Relaxed structures from a DFT study of HF adsorbed on bare rutile SnO2(110)

They can include metastable forms and reference structures, such as a clean host or a free molecule. Learned potentials proposed many of the starting structures, and made any amorphous part.

A slab (FHO96Sn48), relaxed in r2SCAN+rVV10 with the first 72 atoms held:
146
Lattice="11.7086 0 0 4.0184 10.9974 0 0 0 30" pbc="T T F"
O 7.163 0.916 5
O 9.784 2.749 5
O 12.405 4.582 5
O 3.318 6.415 5
O 5.939 8.248 5
O 8.56 10.081 5
Sn 5.852 0 6.164
Sn 8.473 1.833 6.164
Sn 11.095 3.666 6.164
Sn 13.716 5.498 6.164
Sn 4.628 7.331 6.164
Sn 7.25 9.164 6.164
O 9.682 0.104 6.285
O 4.644 1.728 6.286
O 12.303 1.937 6.285
O 7.265 3.561 6.286
O 3.216 3.77 6.285
O 9.886 5.394 6.286
O 5.837 5.603 6.285
O 12.507 7.226 6.286
O 8.458 7.436 6.285
O 3.42 9.059 6.286
O 11.079 9.269 6.285
O 6.041 10.892 6.286
Sn 11.706 0 6.57
Sn 2.619 1.833 6.57
Sn 5.24 3.666 6.57
Sn 7.861 5.498 6.57
Sn 10.482 7.331 6.57
Sn 13.104 9.164 6.57
O 7.163 0.916 7.616
O 9.784 2.749 7.616
O 12.405 4.582 7.616
O 3.318 6.415 7.616
O 5.939 8.248 7.616
O 8.56 10.08 7.616
O 11.706 0 8.556
O 2.619 1.833 8.556
O 5.24 3.666 8.556
O 7.861 5.499 8.556
O 10.482 7.332 8.556
O 13.103 9.165 8.556
Sn 7.163 0.916 9.634
Sn 9.784 2.749 9.634
Sn 12.405 4.582 9.634
Sn 3.317 6.415 9.634
Sn 5.939 8.248 9.634
Sn 8.56 10.081 9.634
O 9.226 0.756 9.745
O 5.099 1.077 9.744
O 11.848 2.589 9.745
O 7.72 2.91 9.744
O 2.76 4.421 9.745
O 10.341 4.743 9.744
O 5.381 6.254 9.745
O 12.962 6.576 9.744
O 8.002 8.087 9.745
O 3.875 8.409 9.744
O 10.623 9.92 9.745
O 6.496 10.242 9.744
Sn 1.308 0.916 9.898
Sn 3.929 2.749 9.898
Sn 6.551 4.582 9.898
Sn 9.172 6.415 9.898
Sn 11.793 8.248 9.898
Sn 14.414 10.081 9.898
O 11.706 0 11.166
O 2.619 1.833 11.166
O 5.24 3.666 11.166
O 7.861 5.498 11.166
O 10.482 7.331 11.166
O 13.104 9.164 11.166
O 7.171 0.949 11.724
O 9.772 2.766 11.742
O 12.371 4.586 11.724
O 3.319 6.418 11.715
O 5.938 8.249 11.72
O 8.556 10.08 11.715
Sn 5.855 0.007 12.968
Sn 8.485 1.847 13.044
Sn 11.077 3.659 13.044
Sn 13.707 5.498 12.968
Sn 4.623 7.337 12.987
Sn 7.246 9.171 12.987
O 9.644 0.16 13.137
O 4.676 1.673 13.142
O 12.263 1.992 13.137
O 3.17 3.827 13.102
O 5.798 5.665 13.142
O 12.547 7.177 13.142
O 8.413 7.493 13.142
O 3.457 9.005 13.146
O 11.041 9.331 13.102
O 6.079 10.839 13.146
O 7.295 3.522 13.188
Sn 5.225 3.668 13.225
O 9.911 5.352 13.188
Sn 7.854 5.508 13.245
Sn 10.485 7.346 13.225
Sn 11.702 0.006 13.254
Sn 2.612 1.839 13.251
Sn 13.101 9.173 13.251
O 7.152 0.882 14.316
O 12.441 4.58 14.316
O 3.327 6.403 14.327
O 5.942 8.243 14.33
O 8.568 10.068 14.327
O 9.793 2.736 14.406
O 5.144 3.708 15.233
O 10.475 7.436 15.233
O 2.609 1.848 15.27
O 7.806 5.578 15.302
O 13.093 9.179 15.27
O 4.022 10.989 15.27
Sn 7.149 0.921 16.298
Sn 12.405 4.597 16.298
Sn 3.323 6.415 16.312
Sn 5.923 8.271 16.31
Sn 8.558 10.076 16.312
O 7.676 2.875 16.383
O 10.389 4.772 16.383
Sn 9.764 2.777 16.487
O 9.144 0.805 16.588
O 5.121 1.026 16.567
O 11.829 2.683 16.588
O 2.723 4.492 16.637
Sn 6.494 4.54 16.594
O 5.371 6.315 16.643
Sn 9.23 6.454 16.594
O 13.002 6.537 16.567
O 7.948 8.117 16.643
O 3.907 8.35 16.593
O 10.57 9.98 16.638
O 6.54 10.192 16.593
Sn 1.289 0.943 16.718
Sn 3.905 2.743 16.728
Sn 11.807 8.268 16.728
Sn 14.395 10.108 16.718
O 11.706 0 17.878
O 2.623 1.81 17.897
O 5.259 3.666 17.857
O 7.927 5.404 17.886
O 10.476 7.314 17.857
O 13.123 9.152 17.897
F 9.513 3.137 18.393
H 8.401 4.726 18.41

A slab (FHO96Sn48), relaxed in r2SCAN+rVV10 with the first 72 atoms held:
146
Lattice="11.7086 0 0 4.0184 10.9974 0 0 0 30" pbc="T T F"
O 7.163 0.916 5
O 9.784 2.749 5
O 12.405 4.582 5
O 3.318 6.415 5
O 5.939 8.248 5
O 8.56 10.081 5
Sn 5.852 0 6.164
Sn 8.473 1.833 6.164
Sn 11.095 3.666 6.164
Sn 13.716 5.498 6.164
Sn 4.628 7.331 6.164
Sn 7.25 9.164 6.164
O 9.682 0.104 6.285
O 4.644 1.728 6.286
O 12.303 1.937 6.285
O 7.265 3.561 6.286
O 3.216 3.77 6.285
O 9.886 5.394 6.286
O 5.837 5.603 6.285
O 12.507 7.226 6.286
O 8.458 7.436 6.285
O 3.42 9.059 6.286
O 11.079 9.269 6.285
O 6.041 10.892 6.286
Sn 11.706 0 6.57
Sn 2.619 1.833 6.57
Sn 5.24 3.666 6.57
Sn 7.861 5.498 6.57
Sn 10.482 7.331 6.57
Sn 13.104 9.164 6.57
O 7.163 0.916 7.616
O 9.784 2.749 7.616
O 12.405 4.582 7.616
O 3.318 6.415 7.616
O 5.939 8.248 7.616
O 8.56 10.08 7.616
O 11.706 0 8.556
O 2.619 1.833 8.556
O 5.24 3.666 8.556
O 7.861 5.499 8.556
O 10.482 7.332 8.556
O 13.103 9.165 8.556
Sn 7.163 0.916 9.634
Sn 9.784 2.749 9.634
Sn 12.405 4.582 9.634
Sn 3.317 6.415 9.634
Sn 5.939 8.248 9.634
Sn 8.56 10.081 9.634
O 9.226 0.756 9.745
O 5.099 1.077 9.744
O 11.848 2.589 9.745
O 7.72 2.91 9.744
O 2.76 4.421 9.745
O 10.341 4.743 9.744
O 5.381 6.254 9.745
O 12.962 6.576 9.744
O 8.002 8.087 9.745
O 3.875 8.409 9.744
O 10.623 9.92 9.745
O 6.496 10.242 9.744
Sn 1.308 0.916 9.898
Sn 3.929 2.749 9.898
Sn 6.551 4.582 9.898
Sn 9.172 6.415 9.898
Sn 11.793 8.248 9.898
Sn 14.414 10.081 9.898
O 11.706 0 11.166
O 2.619 1.833 11.166
O 5.24 3.666 11.166
O 7.861 5.498 11.166
O 10.482 7.331 11.166
O 13.104 9.164 11.166
O 7.162 0.912 11.715
O 9.818 2.745 11.723
O 12.418 4.564 11.742
O 3.31 6.382 11.724
O 5.943 8.248 11.715
O 8.561 10.079 11.72
Sn 8.482 1.832 12.968
Sn 11.112 3.671 13.043
Sn 13.704 5.483 13.043
Sn 4.625 7.323 12.968
Sn 7.253 9.156 12.987
Sn 9.876 10.991 12.987
O 9.642 0.153 13.143
O 4.683 1.665 13.14
O 7.311 3.503 13.1
O 9.926 5.338 13.136
O 5.804 5.657 13.144
O 12.545 7.17 13.136
O 8.42 7.489 13.147
O 3.458 8.996 13.1
O 11.042 9.323 13.147
O 6.086 10.834 13.14
Sn 2.627 1.822 13.246
O 12.278 1.978 13.188
Sn 5.256 3.662 13.225
O 3.186 3.808 13.188
Sn 4.014 10.981 13.225
Sn 7.869 5.491 13.251
Sn 10.487 7.324 13.254
Sn 13.107 9.154 13.251
O 7.153 0.928 14.327
O 9.747 2.752 14.316
O 3.327 6.45 14.316
O 5.931 8.26 14.327
O 8.557 10.085 14.33
O 12.396 4.595 14.405
O 5.338 3.619 15.233
O 4.026 10.889 15.233
O 2.676 1.75 15.302
O 7.874 5.48 15.27
O 10.479 7.336 15.27
O 13.117 9.146 15.27
Sn 7.159 0.914 16.312
Sn 9.785 2.732 16.297
Sn 3.332 6.408 16.297
Sn 5.941 8.251 16.312
Sn 8.577 10.056 16.31
O 11.801 2.556 16.379
O 2.806 4.454 16.378
Sn 12.427 4.551 16.485
O 9.188 0.791 16.565
Sn 1.251 0.875 16.595
O 5.11 1.013 16.645
Sn 3.987 2.788 16.595
O 7.759 2.837 16.639
O 10.362 4.646 16.591
O 5.36 6.302 16.565
O 13.046 6.522 16.591
O 7.96 8.134 16.591
O 3.93 8.347 16.64
O 10.593 9.976 16.591
O 6.552 10.209 16.645
Sn 6.576 4.586 16.728
Sn 9.193 6.385 16.718
Sn 11.813 8.218 16.718
Sn 14.401 10.058 16.728
O 11.713 0.016 17.857
O 2.552 1.928 17.886
O 5.222 3.665 17.857
O 7.857 5.519 17.897
O 10.483 7.329 17.879
O 13.085 9.174 17.897
H 2.076 2.608 18.407
F 12.683 4.185 18.39

A slab (FHO96Sn48), relaxed in r2SCAN+rVV10 with the first 72 atoms held:
146
Lattice="11.7086 0 0 4.0184 10.9974 0 0 0 30" pbc="T T F"
O 7.163 0.916 5
O 9.784 2.749 5
O 12.405 4.582 5
O 3.318 6.415 5
O 5.939 8.248 5
O 8.56 10.081 5
Sn 5.852 0 6.164
Sn 8.473 1.833 6.164
Sn 11.095 3.666 6.164
Sn 13.716 5.498 6.164
Sn 4.628 7.331 6.164
Sn 7.25 9.164 6.164
O 9.682 0.104 6.285
O 4.644 1.728 6.286
O 12.303 1.937 6.285
O 7.265 3.561 6.286
O 3.216 3.77 6.285
O 9.886 5.394 6.286
O 5.837 5.603 6.285
O 12.507 7.226 6.286
O 8.458 7.436 6.285
O 3.42 9.059 6.286
O 11.079 9.269 6.285
O 6.041 10.892 6.286
Sn 11.706 0 6.57
Sn 2.619 1.833 6.57
Sn 5.24 3.666 6.57
Sn 7.861 5.498 6.57
Sn 10.482 7.331 6.57
Sn 13.104 9.164 6.57
O 7.163 0.916 7.616
O 9.784 2.749 7.616
O 12.405 4.582 7.616
O 3.318 6.415 7.616
O 5.939 8.248 7.616
O 8.56 10.08 7.616
O 11.706 0 8.556
O 2.619 1.833 8.556
O 5.24 3.666 8.556
O 7.861 5.499 8.556
O 10.482 7.332 8.556
O 13.103 9.165 8.556
Sn 7.163 0.916 9.634
Sn 9.784 2.749 9.634
Sn 12.405 4.582 9.634
Sn 3.317 6.415 9.634
Sn 5.939 8.248 9.634
Sn 8.56 10.081 9.634
O 9.226 0.756 9.745
O 5.099 1.077 9.744
O 11.848 2.589 9.745
O 7.72 2.91 9.744
O 2.76 4.421 9.745
O 10.341 4.743 9.744
O 5.381 6.254 9.745
O 12.962 6.576 9.744
O 8.002 8.087 9.745
O 3.875 8.409 9.744
O 10.623 9.92 9.745
O 6.496 10.242 9.744
Sn 1.308 0.916 9.898
Sn 3.929 2.749 9.898
Sn 6.551 4.582 9.898
Sn 9.172 6.415 9.898
Sn 11.793 8.248 9.898
Sn 14.414 10.081 9.898
O 11.706 0 11.166
O 2.619 1.833 11.166
O 5.24 3.666 11.166
O 7.861 5.498 11.166
O 10.482 7.331 11.166
O 13.104 9.164 11.166
O 7.16 0.915 11.715
O 9.793 2.781 11.724
O 12.393 4.599 11.742
O 3.284 6.418 11.724
O 5.94 8.251 11.715
O 8.559 10.081 11.72
Sn 5.849 0.006 12.987
Sn 8.477 1.84 12.968
Sn 11.107 3.68 13.044
Sn 13.698 5.492 13.044
Sn 4.62 7.33 12.968
Sn 7.244 9.169 12.987
O 9.644 0.166 13.102
O 4.682 1.674 13.145
O 12.266 1.993 13.138
O 7.298 3.505 13.142
O 3.176 3.824 13.138
O 5.791 5.659 13.103
O 8.419 7.497 13.142
O 3.461 9.009 13.142
O 11.034 9.326 13.142
O 6.078 10.838 13.145
O 9.917 5.355 13.187
Sn 7.846 5.5 13.225
O 12.533 7.184 13.187
Sn 10.476 7.341 13.245
Sn 13.107 9.179 13.225
Sn 11.704 0.008 13.251
Sn 2.615 1.839 13.254
Sn 5.233 3.671 13.251
O 7.171 0.903 14.327
O 9.774 2.715 14.316
O 3.353 6.413 14.316
O 5.948 8.236 14.327
O 8.563 10.076 14.33
O 12.414 4.569 14.406
O 7.766 5.54 15.233
O 13.097 9.268 15.233
O 11.696 0.013 15.27
O 2.626 1.823 15.27
O 5.231 3.68 15.27
O 10.428 7.409 15.302
Sn 7.162 0.91 16.312
Sn 9.771 2.753 16.298
Sn 3.318 6.429 16.298
Sn 5.944 8.247 16.312
Sn 8.544 10.103 16.31
O 10.298 4.707 16.383
O 13.011 6.604 16.383
Sn 12.386 4.609 16.487
O 9.174 0.814 16.636
O 5.144 1.026 16.593
O 11.766 2.638 16.588
O 7.743 2.858 16.568
O 2.742 4.515 16.588
O 5.344 6.324 16.636
Sn 9.115 6.372 16.594
O 7.993 8.147 16.642
Sn 11.852 8.286 16.594
O 3.915 8.369 16.568
O 10.57 9.949 16.642
O 6.528 10.182 16.593
Sn 1.29 0.943 16.718
Sn 3.911 2.775 16.718
Sn 6.527 4.575 16.728
Sn 14.429 10.1 16.728
O 2.619 1.832 17.878
O 5.245 3.643 17.897
O 7.88 5.498 17.857
O 10.548 7.237 17.886
O 13.098 9.146 17.857
O 4.036 10.985 17.897
F 12.134 4.97 18.393
H 11.021 6.561 18.413

A slab (FHO96Sn48), relaxed in r2SCAN+rVV10 with the first 72 atoms held:
146
Lattice="11.7086 0 0 4.0184 10.9974 0 0 0 30" pbc="T T F"
O 7.163 0.916 5
O 9.784 2.749 5
O 12.405 4.582 5
O 3.318 6.415 5
O 5.939 8.248 5
O 8.56 10.081 5
Sn 5.852 0 6.164
Sn 8.473 1.833 6.164
Sn 11.095 3.666 6.164
Sn 13.716 5.498 6.164
Sn 4.628 7.331 6.164
Sn 7.25 9.164 6.164
O 9.682 0.104 6.285
O 4.644 1.728 6.286
O 12.303 1.937 6.285
O 7.265 3.561 6.286
O 3.216 3.77 6.285
O 9.886 5.394 6.286
O 5.837 5.603 6.285
O 12.507 7.226 6.286
O 8.458 7.436 6.285
O 3.42 9.059 6.286
O 11.079 9.269 6.285
O 6.041 10.892 6.286
Sn 11.706 0 6.57
Sn 2.619 1.833 6.57
Sn 5.24 3.666 6.57
Sn 7.861 5.498 6.57
Sn 10.482 7.331 6.57
Sn 13.104 9.164 6.57
O 7.163 0.916 7.616
O 9.784 2.749 7.616
O 12.405 4.582 7.616
O 3.318 6.415 7.616
O 5.939 8.248 7.616
O 8.56 10.08 7.616
O 11.706 0 8.556
O 2.619 1.833 8.556
O 5.24 3.666 8.556
O 7.861 5.499 8.556
O 10.482 7.332 8.556
O 13.103 9.165 8.556
Sn 7.163 0.916 9.634
Sn 9.784 2.749 9.634
Sn 12.405 4.582 9.634
Sn 3.317 6.415 9.634
Sn 5.939 8.248 9.634
Sn 8.56 10.081 9.634
O 9.226 0.756 9.745
O 5.099 1.077 9.744
O 11.848 2.589 9.745
O 7.72 2.91 9.744
O 2.76 4.421 9.745
O 10.341 4.743 9.744
O 5.381 6.254 9.745
O 12.962 6.576 9.744
O 8.002 8.087 9.745
O 3.875 8.409 9.744
O 10.623 9.92 9.745
O 6.496 10.242 9.744
Sn 1.308 0.916 9.898
Sn 3.929 2.749 9.898
Sn 6.551 4.582 9.898
Sn 9.172 6.415 9.898
Sn 11.793 8.248 9.898
Sn 14.414 10.081 9.898
O 11.706 0 11.166
O 2.619 1.833 11.166
O 5.24 3.666 11.166
O 7.861 5.498 11.166
O 10.482 7.331 11.166
O 13.104 9.164 11.166
O 7.196 0.913 11.724
O 9.796 2.732 11.742
O 12.396 4.55 11.724
O 3.32 6.416 11.715
O 5.939 8.248 11.72
O 8.558 10.078 11.715
Sn 5.86 0.001 12.968
Sn 8.491 1.839 13.044
Sn 11.082 3.652 13.044
Sn 13.712 5.491 12.968
Sn 4.631 7.325 12.987
Sn 7.254 9.159 12.987
O 4.689 1.672 13.102
O 7.304 3.507 13.138
O 3.182 3.826 13.142
O 9.923 5.338 13.138
O 5.798 5.657 13.146
O 12.544 7.165 13.102
O 8.42 7.491 13.145
O 3.464 9.003 13.142
O 11.038 9.319 13.141
O 6.079 10.831 13.142
O 9.656 0.147 13.187
Sn 2.634 1.831 13.225
O 12.272 1.976 13.187
Sn 13.1 9.15 13.225
Sn 4.023 10.988 13.246
Sn 5.247 3.66 13.251
Sn 7.865 5.493 13.253
Sn 10.485 7.323 13.251
O 7.127 0.918 14.316
O 12.415 4.617 14.316
O 3.309 6.428 14.327
O 5.935 8.252 14.33
O 8.55 10.092 14.327
O 9.775 2.762 14.406
O 2.714 1.791 15.233
O 13.11 9.06 15.233
O 5.25 3.651 15.27
O 7.855 5.508 15.27
O 10.492 7.317 15.27
O 4.071 10.919 15.302
Sn 7.162 0.902 16.298
Sn 12.418 4.577 16.298
Sn 3.319 6.42 16.312
Sn 5.954 8.225 16.31
Sn 8.554 10.081 16.312
O 9.178 0.727 16.383
O 11.891 2.624 16.383
Sn 9.803 2.722 16.487
Sn 1.365 0.958 16.594
O 5.136 1.007 16.637
O 7.739 2.816 16.588
O 2.737 4.472 16.568
O 10.423 4.693 16.588
O 5.337 6.304 16.593
O 13.015 6.516 16.637
O 7.97 8.146 16.593
O 3.929 8.379 16.642
O 10.584 9.959 16.568
Sn 14.355 10.042 16.594
O 6.505 10.181 16.642
Sn 3.953 2.756 16.728
Sn 6.57 4.555 16.718
Sn 9.19 6.388 16.718
Sn 11.779 8.228 16.729
O 11.64 0.095 17.886
O 2.6 1.833 17.857
O 5.235 3.688 17.897
O 7.861 5.498 17.878
O 10.463 7.343 17.897
O 13.11 9.182 17.857
H 11.167 0.772 18.412
F 10.055 2.361 18.393
